Relaxed structures from a DFT study of the W-rich antiphase boundary on (0 0 1) with displacement vector 1/3[0 0 -1] in C11b WSi2

They can include metastable forms and reference structures, such as a clean host or a free molecule. Learned potentials proposed many of the starting structures, and made any amorphous part.

The faulted cell (Si24W14), relaxed in r2SCAN:
{"group": "C2/m", "cell": {"a": 4.542, "b": 4.542, "c": 50.12, "beta": 90.0}, "sites": [["Si", "4i", 0, 0, 0.9743], ["Si", "4i", 0, 0.5, 0.5257], ["Si", "4i", 0, 0.5, 0.9478], ["Si", "4i", 0.0001, 0, 0.5522], ["Si", "4i", 0.0001, 0, 0.7089], ["Si", "4i", 0.0001, 0.5, 0.8964], ["Si", "4i", 0.0001, 0.5, 0.6817], ["Si", "4i", 0.0001, 0, 0.8699], ["Si", "4i", 0.0001, 0, 0.6036], ["Si", "4i", 0.0001, 0, 0.8183], ["Si", "4i", 0.0001, 0.5, 0.7912], ["Si", "4i", 0.0002, 0.5, 0.6301], ["W", "2b", 0, 0.5, 0], ["W", "2c", 0, 0, 0.5], ["W", "4i", 0.0001, 0, 0.9221], ["W", "4i", 0.0001, 0.5, 0.5779], ["W", "4i", 0.0001, 0.5, 0.7331], ["W", "4i", 0.0001, 0, 0.6557], ["W", "4i", 0.0001, 0, 0.7669], ["W", "4i", 0.0001, 0.5, 0.8443]]}
